Relaxed structures from a DFT study of Ni on Si's site at the Si core of the basal 30° Shockley partial in SiC (P63mc)

They can include metastable forms and reference structures, such as a clean host or a free molecule. Learned potentials proposed many of the starting structures, and made any amorphous part.

The defect in the dipole's cell (C448NiSi447, net moment 2 μB), relaxed in r2SCAN:
896
Lattice="19.1785 -20.1684 -0.681 18.2296 20.1684 0.7312 0 0 12.3107" pbc="T T T"
Si 11.869 0.264 0.048
Si 17.146 0.311 0.034
Si 20.82 -2.197 0.136
C 15.396 -0.331 0.089
C 17.271 -17.959 0.188
Si 20.835 -17.333 0.193
C 20.887 -15.442 0.247
C 20.899 -5.351 0.244
Si 19.106 -4.728 0.231
C 19.055 -2.833 0.161
C 24.445 -2.787 0.19
Si 15.492 -2.22 0.195
Si 26.228 -2.132 0.215
C 15.551 -15.437 0.282
Si 19.113 -14.809 0.257
C 19.141 -12.913 0.289
C 24.501 -12.926 0.313
Si 15.582 -12.292 0.323
Si 20.925 -12.289 0.29
C 15.591 -10.407 0.324
C 20.932 -10.397 0.302
Si 17.368 -9.774 0.302
Si 22.714 -9.761 0.324
C 17.362 -7.88 0.285
C 22.707 -7.858 0.318
Si 15.581 -7.264 0.299
Si 20.919 -7.243 0.285
C 15.563 -5.377 0.273
Si 13.782 -4.758 0.312
Si 24.479 -4.69 0.28
C 13.743 -2.864 0.277
Si 10.25 -2.32 0.338
C 13.805 -12.91 0.363
C 10.255 -10.4 0.427
C 26.288 -10.402 0.384
Si 12.034 -9.781 0.375
C 12.032 -7.897 0.357
Si 10.253 -7.289 0.418
Si 26.286 -7.211 0.392
C 10.25 -5.416 0.422
C 26.283 -5.298 0.36
Si 28.071 -9.768 0.45
C 28.067 -7.855 0.476
Si 8.479 -4.787 0.496
Si 29.896 -4.7 0.542
C 8.487 -2.908 0.535
C 31.674 -5.351 0.595
C 29.941 -2.801 0.601
Si 4.999 -2.222 0.65
Si 8.667 0.247 0.592
C 3.22 -2.845 0.665
Si 31.762 -2.203 0.686
C 5.074 -0.328 0.748
C 31.897 -0.321 0.83
Si 3.325 0.312 0.776
Si 35.423 0.32 0.834
Si 30.168 0.339 0.899
C 3.426 2.203 0.872
Si 7.05 2.787 0.937
C 8.847 2.114 0.989
C 30.27 2.185 1.006
Si 33.738 2.842 0.956
C 7.09 4.685 0.995
Si 5.303 5.338 0.963
Si 7.111 7.861 1.04
Ni 28.404 2.826 1.143
Si 10.697 5.296 1.122
Si 32.012 5.366 1.066
C 10.689 7.212 1.124
C 28.458 4.797 1.163
Si 26.703 5.398 1.246
C 26.701 7.289 1.235
Si 12.471 7.853 1.206
Si 28.482 7.89 1.173
C 12.464 9.753 1.216
Si 24.926 10.398 1.229
C 24.928 12.279 1.224
Si 12.473 12.922 1.247
C 24.999 2.265 1.325
C 12.496 4.683 1.259
C 23.176 4.758 1.326
Si 16.075 5.35 1.329
Si 21.399 5.375 1.346
C 16.051 7.246 1.284
C 21.38 7.267 1.311
Si 17.826 7.876 1.305
Si 23.15 7.899 1.287
C 17.817 9.765 1.293
C 23.147 9.778 1.267
Si 14.248 10.389 1.262
Si 19.596 10.4 1.293
C 14.253 12.29 1.281
C 19.603 12.293 1.3
Si 17.828 12.915 1.308
Si 23.158 12.908 1.27
C 17.853 14.804 1.338
C 23.174 14.791 1.3
Si 16.082 15.437 1.337
Si 21.41 15.431 1.336
C 14.34 2.189 1.424
C 19.704 2.217 1.432
Si 12.524 2.785 1.355
Si 17.916 2.837 1.43
Si 23.22 2.873 1.378
C 17.863 4.726 1.361
C 16.133 17.332 1.397
Si 17.923 17.963 1.415
C 23.348 -0.291 1.534
Si 19.807 0.322 1.539
Si 25.072 0.372 1.455
C 18.004 19.858 1.493
C 18.06 -0.321 1.577
Si 14.452 0.297 1.602
C 19.932 -17.959 1.717
Si 18.167 -17.329 1.735
C 16.395 -2.847 1.733
C 21.734 -2.819 1.698
Si 18.151 -2.21 1.688
Si 23.505 -2.176 1.694
C 12.664 -0.353 1.695
C 18.215 -15.44 1.79
Si 16.445 -14.807 1.82
Si 21.792 -14.815 1.795
C 21.819 -12.915 1.827
Si 18.251 -12.291 1.833
Si 23.606 -12.293 1.85
C 18.26 -10.402 1.839
Si 20.038 -9.767 1.838
C 14.694 -7.884 1.847
C 20.031 -7.871 1.825
Si 18.248 -7.253 1.817
C 18.227 -5.365 1.781
C 23.585 -5.329 1.82
Si 16.442 -4.74 1.793
Si 21.784 -4.715 1.777
C 27.209 -2.726 1.822
Si 12.829 -2.236 1.808
C 16.471 -12.914 1.852
Si 12.918 -12.286 1.911
C 12.925 -10.405 1.905
C 23.61 -10.395 1.869
Si 14.7 -9.776 1.866
Si 25.393 -9.759 1.914
C 25.388 -7.846 1.92
Si 12.912 -7.27 1.883
Si 23.599 -7.227 1.861
C 12.894 -5.382 1.867
Si 11.114 -4.761 1.944
Si 27.193 -4.658 1.906
Si 9.364 -9.78 1.974
C 9.362 -7.902 1.962
Si 7.589 -7.278 2.022
Si 28.966 -7.225 2.033
C 7.598 -5.402 2.045
C 28.977 -5.318 2.05
C 11.068 -2.834 1.951
Si 5.839 -4.751 2.105
Si 7.666 -2.26 2.117
Si 29.047 -2.163 2.139
Si 32.583 -4.726 2.159
C 5.876 -2.857 2.163
C 32.634 -2.831 2.227
Si 2.348 -2.209 2.214
C 7.827 -0.368 2.195
Si 34.433 -2.202 2.264
C 2.42 -0.314 2.292
Si 0.668 0.319 2.314
Si 6.026 0.287 2.276
C 29.247 -0.291 2.426
C 34.523 -0.308 2.362
Si 32.764 0.33 2.393
Si 27.641 0.603 2.431
C 6.126 2.175 2.444
Si 4.344 2.82 2.428
C 32.845 2.218 2.492
Si 31.072 2.856 2.545
C 4.394 4.713 2.486
Si 9.78 2.727 2.62
C 9.791 4.646 2.625
C 31.121 4.742 2.608
Si 8 5.309 2.559
C 8.007 7.222 2.584
Si 29.356 5.382 2.682
C 29.371 7.277 2.7
Si 9.792 7.849 2.653
C 9.787 9.756 2.679
Si 11.569 10.392 2.745
C 25.813 4.795 2.81
Si 13.394 5.329 2.8
C 13.374 7.231 2.761
C 24.037 7.285 2.824
Si 15.153 7.866 2.811
Si 20.491 7.886 2.848
Si 25.815 7.9 2.778
C 15.143 9.759 2.807
C 20.484 9.771 2.831
C 25.813 9.775 2.759
Si 16.925 10.394 2.829
Si 22.261 10.403 2.811
C 11.57 12.3 2.771
C 16.932 12.291 2.842
C 22.267 12.291 2.812
Si 15.153 12.914 2.83
Si 20.495 12.915 2.839
C 11.607 2.135 2.897
C 22.353 2.233 2.936
C 27.554 2.343 2.853
Si 25.822 2.929 2.858
C 15.189 4.713 2.869
C 20.523 4.738 2.897
Si 18.742 5.362 2.892
Si 24.046 5.402 2.852
C 18.718 7.256 2.852
C 15.179 14.806 2.861
C 20.517 14.801 2.869
Si 18.749 15.436 2.887
C 18.796 17.329 2.944
C 26.054 -0.239 2.987
C 17.037 2.206 2.978
Si 15.238 2.823 2.952
Si 20.573 2.85 2.957
C 15.405 -0.335 3.133
C 20.7 -0.31 3.097
Si 17.15 0.31 3.091
Si 22.445 0.34 3.053
C 19.052 -2.833 3.241
Si 20.816 -2.198 3.216
C 17.271 -17.957 3.265
Si 20.837 -17.333 3.268
C 20.888 -15.442 3.324
Si 19.113 -14.809 3.334
C 15.564 -5.377 3.347
C 20.897 -5.352 3.322
Si 19.105 -4.729 3.309
C 13.744 -2.868 3.333
C 24.451 -2.782 3.266
Si 15.492 -2.224 3.26
Si 26.24 -2.118 3.284
Si 11.792 0.254 3.296
C 15.552 -15.435 3.358
C 13.805 -12.907 3.439
C 19.141 -12.913 3.366
C 24.499 -12.923 3.391
Si 15.583 -12.291 3.398
Si 20.925 -12.289 3.367
C 15.592 -10.405 3.399
C 20.932 -10.397 3.38
Si 17.368 -9.773 3.378
Si 22.714 -9.762 3.401
C 12.033 -7.895 3.433
C 17.362 -7.88 3.361
C 22.706 -7.86 3.395
Si 15.582 -7.263 3.376
Si 20.918 -7.243 3.362
C 26.283 -5.299 3.436
Si 13.783 -4.76 3.384
Si 24.481 -4.687 3.358
C 10.256 -10.394 3.504
C 26.288 -10.402 3.462
Si 12.036 -9.778 3.45
Si 28.071 -9.768 3.528
Si 10.253 -7.29 3.485
Si 26.286 -7.211 3.47
C 10.248 -5.418 3.492
C 28.067 -7.855 3.554
Si 8.477 -4.792 3.584
Si 29.894 -4.699 3.624
C 8.475 -2.918 3.646
Si 10.23 -2.318 3.598
C 31.672 -5.351 3.673
C 3.221 -2.844 3.736
C 29.934 -2.8 3.688
Si 5 -2.222 3.719
Si 31.747 -2.187 3.768
C 5.083 -0.327 3.791
Si 3.33 0.312 3.833
Si 8.594 0.262 3.841
C 31.85 -0.292 3.92
Si 35.424 0.322 3.911
C 3.429 2.202 3.946
Si 30.096 0.364 3.995
Si 7.036 2.803 4.022
Si 33.739 2.846 4.031
Si 5.299 5.344 4.042
C 8.812 2.138 4.085
C 30.205 2.245 4.107
C 7.082 4.696 4.075
Si 32.014 5.371 4.139
Si 7.111 7.861 4.118
C 10.219 -0.508 4.16
Si 10.699 5.297 4.197
C 10.689 7.212 4.2
Si 28.486 7.899 4.247
Si 28.484 2.949 4.262
C 12.502 4.688 4.33
C 28.485 4.811 4.256
Si 26.709 5.417 4.324
C 26.706 7.295 4.312
Si 12.472 7.852 4.283
C 12.464 9.753 4.294
C 23.148 9.778 4.345
Si 14.248 10.389 4.339
Si 24.926 10.399 4.305
C 24.929 12.281 4.3
Si 12.472 12.922 4.325
Si 23.159 12.909 4.346
C 24.972 2.265 4.415
Si 12.537 2.795 4.426
C 17.861 4.725 4.439
C 23.173 4.757 4.406
Si 16.074 5.348 4.407
Si 21.398 5.376 4.424
C 16.05 7.245 4.362
C 21.38 7.267 4.389
Si 17.825 7.876 4.384
Si 23.15 7.899 4.364
C 17.816 9.765 4.371
Si 19.595 10.399 4.371
C 14.253 12.291 4.359
C 19.603 12.293 4.378
Si 17.827 12.915 4.386
C 17.853 14.804 4.416
C 23.174 14.792 4.373
Si 16.082 15.437 4.415
Si 21.41 15.431 4.411
Si 25.107 0.378 4.509
C 14.357 2.19 4.496
C 19.701 2.216 4.511
Si 17.913 2.835 4.508
Si 23.208 2.871 4.461
C 16.134 17.332 4.475
Si 17.923 17.964 4.493
C 23.362 -0.287 4.593
Si 19.797 0.321 4.619
C 18.004 19.859 4.572
C 18.042 -0.32 4.659
Si 14.538 0.296 4.665
C 19.935 -17.96 4.794
Si 18.169 -17.33 4.812
C 16.384 -2.843 4.812
C 21.735 -2.819 4.773
Si 18.144 -2.209 4.766
Si 23.506 -2.172 4.766
C 12.848 -0.368 4.752
C 18.216 -15.44 4.868
Si 16.446 -14.806 4.897
Si 21.789 -14.811 4.874
C 16.47 -12.912 4.93
C 21.817 -12.913 4.905
Si 18.251 -12.29 4.91
Si 23.605 -12.293 4.928
C 18.259 -10.401 4.917
C 23.61 -10.395 4.947
Si 14.707 -9.778 4.944
Si 20.038 -9.768 4.916
C 14.706 -7.894 4.925
C 20.03 -7.871 4.903
Si 18.246 -7.253 4.895
Si 23.598 -7.229 4.938
C 12.928 -5.42 4.945
C 18.223 -5.364 4.859
C 23.584 -5.332 4.895
Si 16.437 -4.739 4.872
Si 21.785 -4.715 4.853
C 27.198 -2.728 4.899
Si 12.874 -2.263 4.882
Si 12.925 -12.274 4.989
C 12.929 -10.397 4.983
Si 25.394 -9.759 4.991
C 9.365 -7.893 5.04
C 25.389 -7.846 4.998
Si 12.93 -7.288 4.961
Si 11.154 -4.84 5.018
Si 27.189 -4.657 4.983
C 11.168 -3.01 5.021
Si 9.366 -9.773 5.052
Si 7.588 -7.279 5.101
Si 28.965 -7.225 5.111
C 7.59 -5.406 5.125
C 28.974 -5.319 5.128
Si 5.829 -4.757 5.183
Si 32.583 -4.723 5.234
C 5.844 -2.87 5.242
Si 7.603 -2.252 5.199
Si 29.023 -2.145 5.22
C 32.636 -2.827 5.298
Si 2.355 -2.209 5.292
Si 34.434 -2.201 5.339
C 7.615 -0.358 5.295
C 2.439 -0.313 5.368
C 34.525 -0.306 5.434
Si 0.676 0.318 5.39
Si 5.929 0.303 5.368
C 29.158 -0.258 5.506
Si 32.771 0.333 5.462
C 6.101 2.189 5.524
Si 4.334 2.832 5.508
C 32.851 2.221 5.567
Si 31.102 2.866 5.633
C 4.388 4.721 5.564
Si 8.002 5.31 5.636
Si 9.799 2.74 5.687
C 9.796 4.653 5.702
C 31.128 4.753 5.688
C 8.008 7.223 5.662
Si 9.792 7.849 5.73
C 27.588 2.379 5.799
Si 29.375 5.429 5.765
C 13.372 7.228 5.839
C 29.378 7.302 5.779
C 9.787 9.755 5.757
C 25.815 9.779 5.837
Si 11.569 10.392 5.823
C 11.569 12.3 5.849
C 10.245 -0.517 5.9
Si 25.833 2.933 5.911
C 15.188 4.712 5.95
C 25.818 4.801 5.884
Si 13.392 5.325 5.881
Si 24.047 5.403 5.927
C 18.719 7.256 5.929
C 24.039 7.286 5.901
Si 15.152 7.865 5.889
Si 20.491 7.886 5.926
Si 25.816 7.905 5.856
C 15.142 9.758 5.884
C 20.485 9.772 5.909
Si 16.924 10.394 5.907
Si 22.261 10.404 5.888
C 16.931 12.291 5.92
C 22.268 12.292 5.889
Si 15.153 12.915 5.907
Si 20.496 12.916 5.917
C 15.179 14.807 5.938
C 20.518 14.803 5.947
C 11.638 2.153 5.957
C 22.349 2.231 6.018
Si 15.234 2.822 6.033
Si 20.571 2.848 6.037
C 20.523 4.737 5.975
Si 18.742 5.362 5.97
Si 18.751 15.436 5.964
C 18.799 17.331 6.021
C 25.948 -0.281 6.053
Si 22.456 0.338 6.122
Si 27.59 0.56 6.143
C 17.034 2.206 6.06
C 15.396 -0.331 6.245
C 20.708 -0.311 6.171
Si 11.869 0.264 6.203
Si 17.146 0.311 6.19
C 17.273 -17.957 6.342
Si 20.836 -17.332 6.348
C 19.053 -2.834 6.316
C 24.433 -2.797 6.344
Si 20.818 -2.199 6.292
C 15.554 -15.434 6.436
C 20.887 -15.441 6.402
Si 19.113 -14.809 6.412
C 19.141 -12.913 6.444
Si 20.925 -12.289 6.446
C 17.363 -7.879 6.44
Si 20.919 -7.243 6.44
C 15.563 -5.376 6.428
C 20.898 -5.352 6.399
Si 19.106 -4.729 6.386
Si 24.474 -4.694 6.436
C 13.743 -2.864 6.432
Si 15.492 -2.22 6.35
Si 26.209 -2.134 6.355
C 13.807 -12.903 6.518
C 24.501 -12.926 6.469
Si 15.585 -12.288 6.478
C 15.593 -10.404 6.48
C 20.932 -10.397 6.458
C 26.288 -10.402 6.54
Si 12.037 -9.775 6.531
Si 17.369 -9.772 6.457
Si 22.714 -9.761 6.479
C 12.033 -7.893 6.512
C 22.707 -7.859 6.473
Si 15.583 -7.262 6.454
Si 26.285 -7.21 6.548
C 26.281 -5.297 6.515
Si 13.782 -4.758 6.468
Si 10.25 -2.32 6.493
C 10.257 -10.389 6.583
Si 28.07 -9.767 6.606
C 28.067 -7.854 6.632
Si 10.253 -7.288 6.573
C 10.25 -5.415 6.577
C 31.673 -5.35 6.75
Si 8.479 -4.786 6.651
Si 29.896 -4.697 6.697
C 8.487 -2.908 6.691
Si 8.667 0.247 6.747
C 3.22 -2.845 6.82
C 29.94 -2.799 6.755
Si 4.999 -2.222 6.805
Si 31.755 -2.19 6.841
C 5.074 -0.328 6.903
Si 3.326 0.312 6.931
C 31.881 -0.296 6.985
Si 35.422 0.321 6.987
C 3.426 2.203 7.027
Si 30.145 0.35 7.057
C 8.847 2.114 7.144
Si 7.05 2.787 7.093
Si 33.743 2.846 7.11
Si 5.303 5.339 7.119
C 30.206 2.247 7.173
C 7.09 4.685 7.151
Si 32.02 5.376 7.221
Si 7.111 7.861 7.196
Si 28.486 2.982 7.297
C 28.493 4.835 7.318
Si 10.697 5.296 7.278
C 10.689 7.212 7.279
Si 28.488 7.907 7.328
C 12.496 4.683 7.415
Si 26.71 5.424 7.399
C 16.05 7.246 7.44
C 26.708 7.3 7.389
Si 12.471 7.853 7.361
Si 23.152 7.898 7.442
C 12.464 9.753 7.371
C 17.817 9.766 7.448
C 23.148 9.777 7.422
Si 14.248 10.39 7.417
Si 19.595 10.4 7.448
Si 24.926 10.399 7.384
C 14.253 12.291 7.436
C 24.928 12.28 7.379
Si 12.472 12.923 7.402
Si 23.158 12.909 7.425
C 24.994 2.255 7.48
Si 12.524 2.785 7.51
Si 23.219 2.867 7.534
C 17.862 4.726 7.516
C 23.178 4.754 7.482
Si 16.075 5.35 7.485
Si 21.4 5.374 7.501
C 21.381 7.266 7.467
Si 17.826 7.877 7.461
C 19.603 12.293 7.455
Si 17.827 12.915 7.463
C 17.853 14.805 7.493
C 23.174 14.791 7.456
Si 16.081 15.438 7.492
Si 21.41 15.431 7.492
Si 25.075 0.358 7.603
C 14.34 2.189 7.58
C 19.701 2.216 7.589
Si 17.914 2.837 7.586
C 16.132 17.334 7.551
Si 17.923 17.964 7.569
C 18.003 19.859 7.647
C 18.062 -0.322 7.735
C 23.346 -0.295 7.69
Si 19.809 0.321 7.697
Si 18.152 -2.21 7.844
Si 23.502 -2.18 7.849
Si 14.453 0.297 7.758
C 19.933 -17.959 7.872
Si 18.169 -17.329 7.89
C 18.216 -15.439 7.946
C 18.227 -5.364 7.937
Si 16.442 -4.74 7.949
Si 21.783 -4.717 7.933
C 16.395 -2.847 7.889
C 21.732 -2.821 7.854
C 12.664 -0.353 7.851
Si 16.446 -14.806 7.976
Si 21.792 -14.815 7.951
C 16.471 -12.913 8.008
C 21.819 -12.915 7.983
Si 18.251 -12.29 7.988
Si 23.606 -12.293 8.005
C 18.26 -10.401 7.995
C 23.61 -10.395 8.024
Si 14.703 -9.772 8.022
Si 20.039 -9.767 7.994
C 14.695 -7.882 8.002
C 20.031 -7.871 7.981
Si 12.913 -7.268 8.039
Si 18.248 -7.253 7.973
Si 23.598 -7.229 8.017
C 12.895 -5.381 8.023
C 23.583 -5.332 7.977
C 27.208 -2.717 7.974
Si 12.829 -2.236 7.964
Si 12.925 -12.275 8.069
C 12.928 -10.398 8.061
Si 9.364 -9.777 8.132
Si 25.394 -9.759 8.069
C 9.362 -7.901 8.118
C 25.388 -7.846 8.076
Si 11.114 -4.76 8.1
Si 27.192 -4.652 8.06
C 11.068 -2.833 8.107
Si 7.589 -7.278 8.178
Si 28.966 -7.223 8.188
C 7.598 -5.402 8.201
C 28.976 -5.316 8.205
Si 5.839 -4.751 8.26
Si 32.582 -4.722 8.312
C 5.876 -2.857 8.318
Si 7.666 -2.26 8.272
Si 29.054 -2.156 8.296
C 32.633 -2.825 8.378
Si 2.348 -2.209 8.369
Si 34.433 -2.201 8.418
C 7.827 -0.368 8.351
C 2.42 -0.314 8.446
Si 6.026 0.287 8.432
C 34.524 -0.307 8.515
Si 0.668 0.319 8.468
Si 32.767 0.331 8.55
Si 27.641 0.556 8.503
C 29.279 -0.29 8.604
C 6.126 2.175 8.599
C 32.851 2.22 8.643
Si 4.344 2.82 8.583
C 4.394 4.714 8.642
Si 31.101 2.865 8.711
Si 8 5.31 8.714
C 8.007 7.222 8.74
C 27.622 2.375 8.841
Si 9.78 2.727 8.775
C 9.791 4.646 8.781
C 31.128 4.752 8.764
Si 29.375 5.428 8.846
Si 9.792 7.85 8.808
C 9.786 9.756 8.835
C 13.374 7.231 8.916
C 29.378 7.301 8.858
Si 25.817 7.904 8.935
C 25.814 9.777 8.915
Si 11.569 10.392 8.9
C 11.569 12.3 8.926
Si 25.853 2.923 8.983
C 15.189 4.713 9.024
C 25.825 4.794 8.956
Si 13.394 5.329 8.956
Si 18.742 5.361 9.047
Si 24.052 5.399 9.003
C 18.718 7.256 9.007
C 24.041 7.283 8.978
Si 15.153 7.866 8.967
Si 20.491 7.886 9.003
C 15.143 9.759 8.962
C 20.484 9.771 8.986
Si 16.924 10.394 8.984
Si 22.261 10.403 8.966
C 16.931 12.291 8.997
C 22.267 12.291 8.967
Si 15.153 12.915 8.985
Si 20.495 12.915 8.994
C 15.178 14.807 9.015
C 20.517 14.802 9.025
Si 18.749 15.436 9.042
C 11.607 2.135 9.052
C 17.036 2.205 9.134
C 22.351 2.231 9.091
Si 15.238 2.823 9.108
Si 20.572 2.849 9.112
C 20.523 4.737 9.052
C 18.796 17.33 9.098
C 26.064 -0.241 9.162
Si 17.151 0.31 9.247
Si 22.455 0.339 9.212
C 15.405 -0.335 9.289
C 20.707 -0.31 9.257
C 17.275 -17.958 9.418
Si 20.837 -17.333 9.424
C 19.053 -2.833 9.398
C 24.452 -2.784 9.42
Si 15.492 -2.223 9.415
Si 20.818 -2.198 9.373
Si 26.239 -2.114 9.44
C 15.553 -15.436 9.514
C 20.888 -15.442 9.48
Si 19.113 -14.81 9.49
C 19.141 -12.914 9.522
C 24.499 -12.923 9.546
Si 20.925 -12.289 9.523
C 20.932 -10.397 9.535
Si 17.368 -9.773 9.534
C 17.362 -7.88 9.517
Si 15.582 -7.263 9.532
Si 20.919 -7.243 9.519
C 15.564 -5.377 9.503
C 20.898 -5.352 9.479
Si 13.783 -4.76 9.54
Si 19.106 -4.728 9.465
Si 24.481 -4.687 9.512
C 13.744 -2.868 9.489
Si 11.792 0.253 9.452
C 13.805 -12.907 9.596
Si 15.584 -12.291 9.555
C 15.592 -10.405 9.555
C 26.288 -10.402 9.617
Si 12.036 -9.779 9.608
Si 22.714 -9.762 9.557
C 12.033 -7.896 9.589
C 22.706 -7.86 9.552
Si 10.253 -7.29 9.642
Si 26.286 -7.21 9.624
C 10.248 -5.418 9.648
C 26.284 -5.296 9.591
C 10.256 -10.395 9.663
Si 28.071 -9.768 9.683
C 28.067 -7.854 9.709
Si 8.477 -4.792 9.74
C 31.673 -5.351 9.827
Si 29.895 -4.699 9.779
C 8.475 -2.918 9.801
C 29.938 -2.802 9.845
Si 10.229 -2.318 9.753
C 3.22 -2.844 9.891
Si 5 -2.222 9.874
Si 31.752 -2.188 9.925
C 5.083 -0.327 9.946
Si 3.329 0.312 9.988
Si 8.594 0.262 9.996
C 31.869 -0.295 10.081
Si 35.426 0.321 10.066
Si 30.118 0.359 10.147
C 3.429 2.202 10.102
C 8.812 2.138 10.241
C 30.214 2.243 10.248
Si 7.036 2.803 10.178
Si 33.745 2.844 10.187
C 7.082 4.696 10.23
Si 5.299 5.344 10.197
C 10.218 -0.508 10.316
Si 28.495 2.952 10.347
Si 32.016 5.37 10.302
Si 7.111 7.861 10.273
C 28.488 4.813 10.387
Si 10.699 5.297 10.352
C 10.69 7.212 10.355
Si 12.472 7.852 10.439
Si 28.488 7.899 10.41
C 12.464 9.753 10.449
C 24.985 2.269 10.545
C 12.502 4.688 10.486
Si 26.712 5.417 10.476
C 16.05 7.245 10.518
C 21.38 7.267 10.544
C 26.707 7.294 10.466
Si 17.826 7.876 10.538
Si 23.151 7.899 10.518
C 17.817 9.765 10.526
C 23.148 9.778 10.499
Si 14.248 10.389 10.494
Si 19.595 10.399 10.526
Si 24.926 10.399 10.461
C 14.253 12.29 10.514
C 19.603 12.292 10.533
C 24.929 12.281 10.456
Si 12.472 12.922 10.48
Si 17.828 12.915 10.541
Si 23.159 12.909 10.501
C 23.174 14.792 10.529
Si 12.536 2.795 10.582
Si 23.214 2.872 10.606
C 17.862 4.725 10.594
C 23.175 4.757 10.557
Si 16.074 5.348 10.563
Si 21.399 5.376 10.577
C 17.853 14.804 10.571
Si 16.082 15.437 10.57
Si 21.41 15.431 10.567
C 16.134 17.332 10.629
Si 17.924 17.963 10.648
Si 25.133 0.389 10.672
C 14.356 2.19 10.652
C 19.702 2.216 10.667
Si 17.913 2.835 10.664
C 18.006 19.858 10.726
C 18.043 -0.32 10.814
C 23.384 -0.285 10.76
Si 14.537 0.296 10.82
Si 19.799 0.321 10.775
C 21.74 -2.816 10.929
Si 18.145 -2.209 10.922
Si 23.513 -2.171 10.922
C 12.848 -0.368 10.907
C 19.935 -17.961 10.95
Si 18.169 -17.331 10.968
C 18.216 -15.441 11.024
Si 21.789 -14.811 11.029
C 18.223 -5.364 11.015
Si 16.437 -4.739 11.028
Si 21.787 -4.714 11.009
C 16.385 -2.843 10.968
Si 12.874 -2.263 11.038
Si 16.445 -14.808 11.055
C 16.47 -12.914 11.086
C 21.817 -12.913 11.061
Si 12.919 -12.285 11.147
Si 18.251 -12.291 11.066
Si 23.606 -12.293 11.084
C 12.926 -10.404 11.139
C 18.259 -10.402 11.072
C 23.61 -10.395 11.103
Si 14.705 -9.782 11.1
Si 20.038 -9.768 11.071
Si 25.394 -9.759 11.147
C 14.705 -7.897 11.08
C 20.03 -7.871 11.059
Si 12.929 -7.29 11.117
Si 18.246 -7.253 11.05
Si 23.599 -7.227 11.094
C 12.928 -5.421 11.101
C 23.586 -5.33 11.052
Si 27.19 -4.656 11.139
C 27.201 -2.724 11.058
Si 9.365 -9.776 11.21
C 9.364 -7.894 11.196
C 25.389 -7.845 11.153
Si 11.154 -4.84 11.174
C 11.168 -3.01 11.176
Si 7.588 -7.28 11.257
Si 28.965 -7.225 11.266
C 7.59 -5.407 11.281
C 28.974 -5.32 11.283
Si 5.829 -4.757 11.339
Si 32.585 -4.727 11.388
C 5.844 -2.87 11.398
Si 7.602 -2.252 11.354
Si 2.355 -2.209 11.447
Si 29.027 -2.149 11.373
C 32.64 -2.834 11.452
Si 34.437 -2.203 11.494
C 7.615 -0.358 11.451
C 2.439 -0.314 11.523
Si 0.676 0.317 11.546
Si 5.929 0.303 11.523
C 34.533 -0.31 11.59
Si 32.781 0.328 11.621
C 29.183 -0.263 11.662
C 6.101 2.188 11.679
C 32.859 2.215 11.716
Si 4.334 2.832 11.664
C 4.388 4.721 11.72
C 27.537 2.354 11.786
Si 9.799 2.74 11.842
Si 31.098 2.854 11.793
C 31.125 4.741 11.844
Si 8.002 5.31 11.791
C 8.008 7.223 11.818
C 9.796 4.653 11.858
Si 29.359 5.382 11.931
C 29.373 7.277 11.938
Si 9.792 7.849 11.886
C 9.787 9.755 11.912
C 25.81 4.805 12.031
Si 13.392 5.325 12.036
C 13.373 7.229 11.995
Si 15.152 7.865 12.044
Si 25.815 7.901 12.013
C 15.143 9.758 12.04
C 25.814 9.777 11.992
Si 11.569 10.392 11.978
Si 22.261 10.404 12.043
C 11.569 12.3 12.004
C 22.268 12.292 12.044
C 10.245 -0.516 12.056
C 11.637 2.153 12.112
Si 25.827 2.947 12.057
C 15.188 4.712 12.105
C 20.525 4.737 12.129
Si 18.743 5.361 12.125
Si 24.044 5.406 12.08
C 18.719 7.256 12.084
C 24.036 7.287 12.056
Si 20.491 7.886 12.081
C 20.485 9.772 12.063
Si 16.925 10.394 12.062
C 16.932 12.29 12.075
Si 15.153 12.914 12.063
Si 20.496 12.915 12.072
C 15.18 14.805 12.093
C 20.518 14.802 12.102
Si 18.751 15.436 12.12
Si 27.642 0.613 12.206
C 17.034 2.206 12.216
C 22.358 2.233 12.169
Si 15.234 2.822 12.188
Si 20.576 2.849 12.19
C 18.799 17.331 12.177
C 20.712 -0.309 12.326
C 25.999 -0.257 12.256
Si 22.461 0.34 12.278
